Relaxed structures from a DFT study of C substituting for Si at the coincidence interface of B20 CoSi(001) with N-terminated TiN(111)

They can include metastable forms and reference structures, such as a clean host or a free molecule. Learned potentials proposed many of the starting structures, and made any amorphous part.

A periodic cell (CCo72N60Si71Ti45), relaxed in r2SCAN with the first 54 atoms held:
249
Lattice="8.7644 0 0 -4.3822 13.1466 0 0.7467 -0.1852 22.2947" pbc="T T T"
Ti 0.09 1.75 17.892
Ti 5.977 6.956 17.897
Ti 0.124 12.297 17.925
Ti 6.015 1.684 18.019
Ti 1.597 4.384 18.033
Ti 4.493 4.379 17.973
Ti 3.064 6.923 18.027
Ti 3.074 1.722 18.06
Ti 7.395 4.309 18.058
Ti 0.034 7.047 18.051
Ti 1.582 9.596 18.06
Ti 4.477 9.56 18.067
Ti -1.312 9.662 18.142
Ti -2.784 12.291 18.069
Ti 3.059 12.15 18.187
N 5.948 5.239 18.941
N 3.077 0.031 19.008
N 5.958 -0.015 18.958
N 1.532 2.603 18.969
N 4.574 2.638 19.04
N 7.462 2.602 19.043
N 3.011 5.203 19.038
N 0.084 5.272 19.012
N 8.906 0.105 19.114
N 4.559 7.703 19.064
N -1.406 7.953 19.092
N 0.186 10.664 19.104
N 1.567 7.877 19.211
N 3.033 10.432 19.178
N -2.846 10.471 19.238
Co 2.188 0.262 20.638
Si 5.327 7.133 20.629
Co -2.133 9.058 20.647
Co 2.132 9.245 20.639
Co 6.234 0.248 20.744
Si 5.294 2.733 20.652
Si 1.304 2.799 20.677
Si 0.887 11.247 20.675
Si -0.209 4.94 20.756
Co 2.172 4.979 20.778
Co 6.237 5.01 20.767
Si 1.281 7.085 20.806
Si -3.098 11.272 20.809
Si 8.546 0.301 20.894
Co 7.627 2.656 21.034
Co 3.392 11.308 21.538
Si 4.17 0.264 21.617
Si -0.113 9.065 21.648
Si 4.188 4.735 21.657
Co -0.956 6.961 21.7
Si 4.215 9.076 21.666
Co 3.294 2.582 21.787
Co 3.347 6.999 21.851
Co -1.056 11.274 21.852
Co 0.276 1.771 0.305
Co 4.825 1.877 0.513
Si 5.761 4.084 0.545
Si 1.231 4.106 0.646
Co 0.415 6.207 0.64
Co 4.812 10.548 0.631
Co 0.454 10.612 0.641
Si 1.319 12.824 0.616
Si -3.141 12.874 0.641
Co 4.823 6.248 0.681
Si 5.694 8.435 0.682
Si 1.285 8.496 0.726
Si 7.019 1.878 1.292
Si 2.677 1.852 1.49
Si -1.691 6.212 1.465
Si 2.663 10.678 1.476
Co 3.539 12.785 1.538
Co -0.844 3.965 1.555
Co 3.585 4.005 1.552
Si 2.687 6.247 1.563
Co -0.824 8.387 1.585
Co 3.564 8.419 1.607
Si -1.688 10.62 1.58
Co -0.826 12.787 1.563
Co 1.336 0.558 2.802
Co 5.739 0.564 2.776
Si 0.466 2.667 2.825
Si 4.89 2.677 2.817
Co 1.346 4.914 2.816
Co 5.752 4.909 2.794
Si 0.489 7.068 2.889
Si 4.889 7.066 2.884
Co 1.354 9.338 2.856
Co 5.734 9.316 2.857
Si 0.491 11.475 2.887
Si 4.859 11.463 2.875
Si 3.497 0.497 3.687
Si 7.859 0.511 3.656
Co 2.615 2.722 3.705
Co 7.003 2.722 3.709
Si -0.882 4.875 3.674
Si 3.508 4.871 3.677
Co -1.746 7.122 3.744
Co 2.626 7.127 3.75
Si -0.879 9.264 3.729
Si 3.487 9.284 3.723
Co 2.627 11.517 3.744
Co -1.755 11.506 3.768
Co 0.437 1.816 4.986
Co 4.828 1.812 4.986
Si 5.697 4.047 5.028
Si 1.309 4.066 5.029
Co 0.444 6.214 5.019
Co 4.831 6.202 5.001
Co 0.433 10.606 5.037
Co 4.81 10.599 5.042
Si 1.312 8.459 5.093
Si 5.707 8.459 5.083
Si -3.084 12.823 5.058
Si 1.3 12.821 5.077
Si 2.69 1.852 5.854
Si 7.061 1.869 5.865
Co -0.829 4.022 5.905
Co 3.554 3.989 5.88
Si -1.674 6.272 5.88
Si 2.694 6.261 5.87
Co 3.549 8.424 5.947
Si -1.674 10.648 5.938
Si 2.664 10.661 5.928
Co 3.531 12.77 5.936
Co -0.815 8.415 5.975
Co -0.823 12.764 5.958
Co 5.777 4.905 7.143
Co 1.378 0.534 7.175
Co 5.743 0.549 7.193
Si 0.517 2.71 7.163
Co 1.365 4.945 7.171
Si 4.903 7.087 7.191
Co 5.8 9.326 7.218
Co 1.361 9.359 7.206
Si 4.871 11.467 7.247
Si 4.874 2.655 7.255
Si 0.53 7.13 7.33
Si 0.459 11.457 7.452
Si 3.502 4.832 8.003
Si 3.528 0.514 8.111
Si 7.828 0.461 8.09
Co 2.664 2.72 8.087
Co 7.026 2.784 8.106
Si -0.846 4.92 8.092
Co -1.731 7.083 8.095
Co 2.663 7.082 8.082
Si -0.766 9.242 8.243
Si 3.402 9.2 8.164
Co -1.734 11.477 8.224
Co 2.496 11.564 8.397
Co 0.404 1.869 9.177
Co 4.828 6.129 9.194
Co 4.767 10.571 9.247
Si 5.68 4.048 9.369
Si 1.356 4.073 9.385
Si 5.656 8.409 9.415
Si -3.135 12.887 9.414
Co 4.861 1.828 9.477
Co 0.611 6.243 9.451
Co 0.245 10.655 9.967
Si 1.24 12.857 10.147
Si 7.131 1.862 10.22
Si 2.784 6.028 10.219
Co -0.936 8.078 10.312
Co 3.654 8.15 10.29
Si 2.773 10.421 10.341
Co -1.084 12.916 10.285
Si 2.338 1.895 10.36
Co 3.597 3.864 10.391
Co -0.675 4.08 10.356
Si 6.765 5.976 10.42
Si -2.009 10.432 10.376
Co 3.649 12.855 10.379
C 0.827 7.592 10.736
N 7.37 2.641 11.804
N 3.026 5.236 11.823
N 1.542 7.839 11.784
N 1.629 2.46 11.933
N 4.49 2.69 11.863
N 0.166 10.512 11.949
N 1.591 13.024 11.93
N 8.91 -0.052 12.018
N 0.031 5.155 11.96
N 6.011 5.417 11.979
N 4.462 7.934 12.005
N -2.739 10.488 11.984
N 3.028 -0.005 12.074
N -1.382 7.875 12.111
N 2.974 10.492 12.058
Ti 4.511 0.965 12.865
Ti 0.137 3.46 12.878
Ti 7.434 0.831 12.957
Ti 3.04 3.493 12.978
Ti 5.93 3.554 12.984
Ti 4.51 6.201 12.974
Ti 3.033 8.735 13.042
Ti 0.053 8.852 12.969
Ti -1.294 11.434 13.004
Ti 4.516 11.4 12.957
Ti 1.573 0.818 13.104
Ti 1.522 6.007 13.056
Ti -1.317 6.155 13.139
Ti 5.939 8.746 13.065
Ti 1.55 11.372 13.132
N 5.956 1.753 14.22
N 1.563 4.33 14.245
N 4.49 4.399 14.237
N 0.097 1.723 14.281
N 3.068 1.744 14.278
N 7.424 4.344 14.269
N 0.141 6.998 14.311
N 2.999 6.99 14.266
N 5.939 7.022 14.323
N -1.336 9.646 14.33
N 1.555 9.607 14.342
N 4.475 9.633 14.317
N -2.811 12.223 14.325
N 0.117 12.258 14.332
N 3.053 12.25 14.298
Ti 7.417 2.64 15.44
Ti 3.053 -0.003 15.506
Ti 5.977 0.022 15.482
Ti 1.579 2.631 15.476
Ti 4.511 2.611 15.473
Ti 0.111 5.214 15.534
Ti 3.044 5.258 15.461
Ti 5.947 5.263 15.486
Ti -1.32 7.898 15.533
Ti 1.563 7.877 15.528
Ti 4.453 7.862 15.53
Ti 8.863 -0.064 15.556
Ti -2.797 10.493 15.551
Ti 0.114 10.485 15.555
Ti 3.044 10.496 15.574
N 1.591 0.86 16.726
N 4.506 0.904 16.709
N 7.423 0.862 16.691
N 0.107 3.495 16.69
N 3.032 3.489 16.701
N 5.968 3.491 16.676
N -1.326 6.125 16.711
N 1.559 6.124 16.735
N 4.477 6.101 16.712
N 1.608 11.386 16.748
N 3.028 8.726 16.795
N 0.107 8.779 16.795
N 5.96 8.769 16.755
N -1.362 11.385 16.76
N 4.497 11.359 16.811

A periodic cell (CCo72N60Si71Ti45), relaxed in r2SCAN with the first 54 atoms held:
249
Lattice="8.7644 0 0 -4.3822 13.1466 0 0.7467 -0.1852 22.2947" pbc="T T T"
Ti 0.09 1.75 17.892
Ti 5.977 6.956 17.897
Ti 0.124 12.297 17.925
Ti 6.015 1.684 18.019
Ti 1.597 4.384 18.033
Ti 4.493 4.379 17.973
Ti 3.064 6.923 18.027
Ti 3.074 1.722 18.06
Ti 7.395 4.309 18.058
Ti 0.034 7.047 18.051
Ti 1.582 9.596 18.06
Ti 4.477 9.56 18.067
Ti -1.312 9.662 18.142
Ti -2.784 12.291 18.069
Ti 3.059 12.15 18.187
N 5.948 5.239 18.941
N 3.077 0.031 19.008
N 5.958 -0.015 18.958
N 1.532 2.603 18.969
N 4.574 2.638 19.04
N 7.462 2.602 19.043
N 3.011 5.203 19.038
N 0.084 5.272 19.012
N 8.906 0.105 19.114
N 4.559 7.703 19.064
N -1.406 7.953 19.092
N 0.186 10.664 19.104
N 1.567 7.877 19.211
N 3.033 10.432 19.178
N -2.846 10.471 19.238
Co 2.188 0.262 20.638
Si 5.327 7.133 20.629
Co -2.133 9.058 20.647
Co 2.132 9.245 20.639
Co 6.234 0.248 20.744
Si 5.294 2.733 20.652
Si 1.304 2.799 20.677
Si 0.887 11.247 20.675
Si -0.209 4.94 20.756
Co 2.172 4.979 20.778
Co 6.237 5.01 20.767
Si 1.281 7.085 20.806
Si -3.098 11.272 20.809
Si 8.546 0.301 20.894
Co 7.627 2.656 21.034
Co 3.392 11.308 21.538
Si 4.17 0.264 21.617
Si -0.113 9.065 21.648
Si 4.188 4.735 21.657
Co -0.956 6.961 21.7
Si 4.215 9.076 21.666
Co 3.294 2.582 21.787
Co 3.347 6.999 21.851
Co -1.056 11.274 21.852
Co 0.28 1.765 0.303
Co 4.832 1.87 0.514
Si 5.767 4.075 0.545
Si 1.234 4.099 0.649
Co 0.422 6.201 0.641
Co 4.817 10.544 0.631
Co 0.46 10.608 0.642
Si 1.325 12.821 0.619
Si -3.135 12.871 0.646
Co 4.83 6.24 0.679
Si 5.698 8.431 0.681
Si 1.289 8.492 0.727
Si 7.026 1.866 1.297
Si 2.686 1.843 1.492
Si -1.682 6.199 1.462
Si 2.669 10.672 1.478
Co 3.548 12.777 1.544
Co -0.835 3.949 1.559
Co 3.596 3.992 1.554
Si 2.695 6.237 1.561
Co -0.817 8.378 1.585
Co 3.572 8.409 1.606
Si -1.68 10.616 1.58
Co -0.817 12.781 1.567
Co 1.353 0.544 2.813
Co 5.753 0.55 2.786
Si 0.48 2.65 2.833
Si 4.902 2.66 2.825
Co 1.363 4.897 2.82
Co 5.768 4.892 2.797
Si 0.503 7.054 2.887
Si 4.901 7.05 2.88
Co 1.366 9.327 2.856
Co 5.747 9.306 2.855
Si 0.503 11.467 2.891
Si 4.873 11.455 2.88
Si 3.514 0.481 3.703
Si 7.876 0.494 3.667
Co 2.634 2.698 3.713
Co 7.02 2.697 3.717
Si -0.864 4.851 3.675
Si 3.525 4.85 3.678
Co -1.73 7.1 3.739
Co 2.64 7.111 3.749
Si -0.864 9.252 3.726
Si 3.501 9.274 3.717
Co 2.639 11.507 3.75
Co -1.738 11.497 3.773
Co 0.46 1.788 4.997
Co 4.855 1.785 5.003
Si 1.336 4.034 5.032
Si 5.722 4.019 5.031
Co 0.472 6.184 5.015
Co 4.852 6.175 4.995
Co 0.453 10.594 5.038
Co 4.825 10.585 5.038
Si 1.331 8.447 5.089
Si 5.722 8.435 5.063
Si -3.055 12.806 5.083
Si 1.316 12.802 5.11
Si 2.718 1.826 5.87
Si 7.08 1.832 5.881
Co -0.798 3.976 5.905
Co 3.592 3.966 5.883
Si -1.65 6.236 5.863
Si 2.719 6.237 5.866
Co 3.567 8.397 5.929
Si -1.656 10.63 5.931
Si 2.68 10.643 5.923
Co -0.792 8.39 5.956
Co 3.555 12.749 5.952
Co -0.803 12.751 6.007
Co 5.815 4.878 7.147
Co 1.404 0.519 7.219
Si 0.557 2.671 7.193
Co 1.432 4.906 7.169
Si 4.923 7.052 7.18
Co 1.383 9.35 7.219
Co 5.802 9.284 7.184
Co 5.771 0.516 7.252
Si 4.902 2.613 7.29
Si 0.547 7.09 7.286
Si 4.898 11.451 7.262
Si 0.48 11.439 7.479
Si 3.566 4.788 8.015
Si 7.88 0.427 8.111
Co 2.711 2.672 8.054
Co 7.081 2.726 8.111
Si -0.803 4.84 8.073
Co -1.698 7.033 8.071
Co 2.663 7.089 8.105
Si 3.471 9.196 8.094
Si -0.789 9.211 8.192
Co -1.727 11.395 8.182
Si 3.532 0.484 8.264
Co 2.53 11.529 8.434
Co 4.864 6.114 9.19
Co 0.471 1.829 9.277
Co 0.559 6.137 9.336
Co 4.796 10.524 9.253
Si 1.542 4.086 9.382
Si 5.76 4.052 9.36
Si 5.693 8.377 9.371
Si -3.016 12.864 9.457
Co 4.944 1.847 9.565
Co 0.419 10.389 9.939
Si 1.315 12.822 10.099
Si 7.151 1.84 10.248
Si 2.792 6.069 10.239
Co -1.032 8.102 10.269
Co 3.678 8.146 10.252
Si 1.295 8.17 10.275
Co -0.984 12.569 10.338
Co -0.509 4.02 10.407
Co 3.701 3.961 10.398
Si 6.88 5.955 10.415
Si 2.801 10.31 10.355
Si -1.968 10.387 10.387
Co 3.719 12.849 10.376
C 1.115 2.668 10.722
N 4.429 2.668 11.732
N 7.343 2.649 11.823
N 3.019 5.266 11.836
N 1.501 2.55 11.941
N 0.146 10.543 11.947
N 1.583 13.016 11.906
N 2.974 0.003 11.986
N 8.903 -0.032 12.019
N 0.039 5.199 11.974
N 6.028 5.424 11.956
N 1.536 7.859 12.031
N 4.471 7.935 11.998
N -2.746 10.48 11.984
N -1.358 7.9 12.09
N 2.986 10.525 12.063
Ti 4.467 0.999 12.726
Ti 5.901 3.574 12.941
Ti 7.418 0.848 12.966
Ti 3.033 3.531 12.988
Ti 0.028 3.558 13.015
Ti 1.506 6.109 13.016
Ti 4.519 6.214 12.976
Ti 3.05 8.748 13.008
Ti 0.086 8.841 12.957
Ti -1.304 11.439 13.001
Ti 4.525 11.413 12.974
Ti 1.571 0.807 13.087
Ti -1.327 6.196 13.129
Ti 5.949 8.763 13.067
Ti 1.548 11.395 13.125
N 3.049 1.758 14.223
N 5.927 1.756 14.199
N 4.47 4.409 14.212
N 0.084 1.73 14.288
N 1.551 4.355 14.262
N 7.39 4.364 14.276
N 0.129 7.003 14.341
N 3.013 7.005 14.291
N 5.939 7.034 14.321
N 4.487 9.645 14.33
N -1.337 9.652 14.34
N -2.816 12.239 14.313
N 0.107 12.26 14.32
N 3.042 12.259 14.299
N 1.558 9.627 14.355
Ti 4.49 2.613 15.436
Ti 3.045 0.019 15.484
Ti 5.959 0.028 15.469
Ti 8.852 -0.04 15.546
Ti 1.564 2.615 15.482
Ti 7.395 2.633 15.455
Ti 3.034 5.249 15.466
Ti 5.934 5.248 15.468
Ti -1.334 7.916 15.536
Ti 1.567 7.888 15.539
Ti 4.467 7.878 15.541
Ti 0.108 5.22 15.551
Ti -2.807 10.513 15.563
Ti 0.1 10.496 15.561
Ti 3.045 10.505 15.575
N 1.588 0.863 16.724
N 4.5 0.908 16.702
N 7.412 0.867 16.689
N 0.097 3.497 16.687
N 3.026 3.49 16.692
N 5.955 3.491 16.674
N -1.332 6.131 16.708
N 1.556 6.127 16.737
N 4.472 6.104 16.707
N 1.604 11.392 16.743
N 3.029 8.733 16.798
N 0.106 8.785 16.797
N 5.963 8.781 16.763
N -1.36 11.396 16.758
N 4.493 11.373 16.813

A periodic cell (CCo72N60Si71Ti45), relaxed in r2SCAN with the first 54 atoms held:
249
Lattice="8.7644 0 0 -4.3822 13.1466 0 0.7467 -0.1852 22.2947" pbc="T T T"
Ti 0.09 1.75 17.892
Ti 5.977 6.956 17.897
Ti 0.124 12.297 17.925
Ti 6.015 1.684 18.019
Ti 1.597 4.384 18.033
Ti 4.493 4.379 17.973
Ti 3.064 6.923 18.027
Ti 3.074 1.722 18.06
Ti 7.395 4.309 18.058
Ti 0.034 7.047 18.051
Ti 1.582 9.596 18.06
Ti 4.477 9.56 18.067
Ti -1.312 9.662 18.142
Ti -2.784 12.291 18.069
Ti 3.059 12.15 18.187
N 5.948 5.239 18.941
N 3.077 0.031 19.008
N 5.958 -0.015 18.958
N 1.532 2.603 18.969
N 4.574 2.638 19.04
N 7.462 2.602 19.043
N 3.011 5.203 19.038
N 0.084 5.272 19.012
N 8.906 0.105 19.114
N 4.559 7.703 19.064
N -1.406 7.953 19.092
N 0.186 10.664 19.104
N 1.567 7.877 19.211
N 3.033 10.432 19.178
N -2.846 10.471 19.238
Co 2.188 0.262 20.638
Si 5.327 7.133 20.629
Co -2.133 9.058 20.647
Co 2.132 9.245 20.639
Co 6.234 0.248 20.744
Si 5.294 2.733 20.652
Si 1.304 2.799 20.677
Si 0.887 11.247 20.675
Si -0.209 4.94 20.756
Co 2.172 4.979 20.778
Co 6.237 5.01 20.767
Si 1.281 7.085 20.806
Si -3.098 11.272 20.809
Si 8.546 0.301 20.894
Co 7.627 2.656 21.034
Co 3.392 11.308 21.538
Si 4.17 0.264 21.617
Si -0.113 9.065 21.648
Si 4.188 4.735 21.657
Co -0.956 6.961 21.7
Si 4.215 9.076 21.666
Co 3.294 2.582 21.787
Co 3.347 6.999 21.851
Co -1.056 11.274 21.852
Co 0.277 1.766 0.303
Co 4.829 1.871 0.515
Si 5.763 4.076 0.546
Si 1.23 4.099 0.648
Co 0.417 6.203 0.64
Co 4.814 10.547 0.632
Co 0.456 10.61 0.643
Si 1.322 12.822 0.62
Si -3.138 12.871 0.647
Co 4.825 6.242 0.68
Si 5.695 8.432 0.681
Si 1.286 8.493 0.726
Si 7.022 1.867 1.299
Si 2.68 1.844 1.493
Si -1.688 6.202 1.462
Si 2.665 10.675 1.479
Co 3.544 12.78 1.546
Co -0.841 3.95 1.559
Co 3.59 3.994 1.554
Si 2.689 6.238 1.561
Co -0.822 8.382 1.584
Co 3.567 8.413 1.605
Si -1.684 10.619 1.581
Co -0.821 12.783 1.568
Co 1.347 0.547 2.815
Co 5.748 0.553 2.788
Si 0.471 2.652 2.834
Si 4.895 2.662 2.827
Co 1.352 4.9 2.817
Co 5.758 4.895 2.796
Si 0.494 7.058 2.884
Si 4.891 7.054 2.878
Co 1.358 9.332 2.855
Co 5.738 9.31 2.854
Si 0.498 11.472 2.894
Si 4.867 11.46 2.883
Si 3.509 0.484 3.705
Si 7.869 0.497 3.672
Co 2.623 2.7 3.713
Co 7.012 2.701 3.722
Si -0.877 4.854 3.675
Si 3.512 4.853 3.676
Co -1.742 7.106 3.737
Co 2.629 7.118 3.746
Si -0.873 9.258 3.725
Si 3.493 9.281 3.717
Co -1.745 11.502 3.776
Co 2.632 11.514 3.753
Co 0.449 1.789 5.003
Co 4.848 1.789 5.005
Si 1.315 4.038 5.027
Si 5.706 4.023 5.031
Co 0.45 6.194 5.009
Co 4.834 6.18 4.993
Co 0.446 10.601 5.041
Co 4.816 10.593 5.043
Si 5.706 8.44 5.063
Si 1.318 8.455 5.087
Si -3.062 12.81 5.089
Si 1.313 12.808 5.12
Si 2.709 1.83 5.867
Si 7.073 1.841 5.892
Co -0.815 3.983 5.91
Co 3.571 3.972 5.877
Si -1.674 6.241 5.861
Si 2.699 6.243 5.859
Co 3.549 8.402 5.928
Si -1.666 10.635 5.933
Si 2.672 10.652 5.928
Co -0.811 8.4 5.951
Co -0.808 12.755 6.012
Co 3.551 12.758 5.97
Co 1.386 4.928 7.147
Co 5.777 4.878 7.142
Co 1.403 0.529 7.23
Si 0.538 2.673 7.204
Si 4.893 7.052 7.179
Co 5.786 9.286 7.185
Co 1.375 9.357 7.222
Co 5.78 0.528 7.267
Si 4.892 2.619 7.289
Si 0.523 7.106 7.276
Si 4.892 11.456 7.27
Si 0.482 11.448 7.485
Co 2.702 2.675 8.042
Si 3.501 4.784 8.01
Si 7.907 0.462 8.135
Co 7.079 2.74 8.139
Si -0.868 4.877 8.069
Co -1.735 7.054 8.062
Co 2.633 7.09 8.109
Si 3.461 9.192 8.098
Si -0.801 9.216 8.192
Co -1.731 11.394 8.184
Si 3.529 0.48 8.262
Co 2.534 11.549 8.447
Co 4.809 6.089 9.181
Co 0.566 1.892 9.315
Si 1.357 4.103 9.319
Co 0.506 6.175 9.327
Co 4.785 10.522 9.257
Si 5.673 4.028 9.374
Si 5.67 8.376 9.38
Si -3.008 12.858 9.462
Co 4.942 1.832 9.56
Co 0.421 10.384 9.938
Si 1.327 12.829 10.103
Si 7.193 1.853 10.246
Si 2.759 6.016 10.235
Co -1.053 8.111 10.268
Co 3.66 8.119 10.26
Si 1.279 8.165 10.27
Co -0.973 12.564 10.34
Co 3.356 3.745 10.367
Co -0.662 4.103 10.397
Si 6.788 5.99 10.395
Si 2.793 10.3 10.355
Si -1.974 10.387 10.386
Co 3.738 12.869 10.376
C 1.669 2.653 10.655
N 4.462 2.672 11.775
N 7.386 2.659 11.816
N 2.991 5.239 11.834
N 0.15 10.54 11.946
N 1.597 13.013 11.907
N 2.982 0.003 11.988
N 8.914 -0.038 12.022
N 1.543 2.539 11.95
N 0.045 5.182 11.963
N 6.006 5.419 11.954
N 1.538 7.852 12.022
N 4.469 7.93 11.999
N -2.746 10.476 11.986
N -1.361 7.888 12.088
N 2.991 10.519 12.061
Ti 4.478 0.983 12.742
Ti 5.905 3.555 12.945
Ti 7.424 0.841 12.968
Ti 0.061 3.535 12.991
Ti 3.053 3.528 13.011
Ti 1.498 6.096 13.012
Ti 4.502 6.2 12.962
Ti 3.046 8.741 13.011
Ti 0.084 8.833 12.953
Ti -1.302 11.437 12.997
Ti 4.528 11.406 12.975
Ti 1.576 0.811 13.083
Ti -1.332 6.184 13.126
Ti 5.945 8.755 13.067
Ti 1.553 11.386 13.124
N 3.06 1.752 14.239
N 5.939 1.754 14.197
N 4.487 4.409 14.224
N 0.094 1.73 14.287
N 1.558 4.352 14.266
N 7.405 4.359 14.268
N 0.124 7 14.336
N 3.01 7.001 14.29
N 5.937 7.027 14.317
N -1.336 9.647 14.338
N 4.489 9.641 14.33
N -2.81 12.236 14.315
N 0.111 12.258 14.318
N 3.049 12.258 14.297
N 1.559 9.624 14.352
Ti 4.502 2.61 15.444
Ti 3.048 0.015 15.486
Ti 5.966 0.03 15.466
Ti 8.858 -0.043 15.547
Ti 1.571 2.614 15.486
Ti 7.403 2.636 15.452
Ti 0.113 5.217 15.547
Ti 3.039 5.25 15.465
Ti 5.937 5.252 15.471
Ti -1.33 7.913 15.536
Ti 1.565 7.886 15.535
Ti 4.471 7.874 15.538
Ti -2.804 10.508 15.563
Ti 0.103 10.494 15.559
Ti 3.049 10.505 15.574
N 1.591 0.861 16.726
N 4.503 0.905 16.704
N 7.415 0.866 16.688
N 0.101 3.497 16.688
N 3.029 3.489 16.695
N 5.961 3.49 16.675
N -1.329 6.13 16.707
N 1.558 6.126 16.737
N 4.474 6.104 16.708
N 1.606 11.39 16.742
N 3.029 8.731 16.796
N 0.107 8.784 16.796
N 5.962 8.779 16.762
N -1.358 11.393 16.758
N 4.495 11.37 16.813
